Relaxed surfaces of TiTcSi (P-62m)

Miller indices refer to the conventional cell with roughly a = 6.5 Å, c = 3.4 Å. A slab's termination, or an adsorbate's site, needn't be the most stable one. Unless it was free, the lattice is the bulk crystal's, which may come from another functional.

A (10-11) slab (12 Si, 12 Tc and 12 Ti atoms), relaxed in r2SCAN with the first 14 atoms held:
36
Lattice="6.7663 0 0 3.3832 6.6872 0 0 0 25.7173" pbc="T T F"
Tc 0.884 0.211 10.911
Si 6.766 6.528 11.114
Ti 2.721 2.329 11.585
Si 6.766 2.329 11.585
Si 3.383 4.816 12.056
Tc 7.65 4.446 12.259
Ti 5.406 0.263 12.721
Tc 4.998 3.105 12.997
Ti 5.406 5.946 13.273
Tc 7.65 1.763 13.734
Si 3.383 1.393 13.938
Ti 2.721 3.881 14.408
Si 6.766 3.881 14.408
Si 3.383 6.369 14.879
Tc 8.409 6.614 7.601
Ti 5.346 2.562 7.868
Si 6.734 4.836 8.14
Tc 4.342 5.249 8.225
Si 7.026 0.798 8.588
Ti 2.908 0.648 8.792
Si 3.238 3.254 9.069
Tc 7.633 2.918 9.455
Ti 8.774 5.487 9.817
Tc 5.023 1.547 10.132
Ti 5.367 4.415 10.386
Tc 7.654 6.009 15.128
Ti 5.333 1.825 15.567
Tc 5.014 4.651 15.857
Ti 2.002 0.815 16.141
Tc 7.602 3.373 16.584
Si 3.262 3.004 16.9
Ti 9.402 5.576 17.119
Si 6.75 5.559 17.395
Tc 4.382 0.983 17.716
Si 6.797 1.27 17.766
Ti 5.505 3.427 18.06
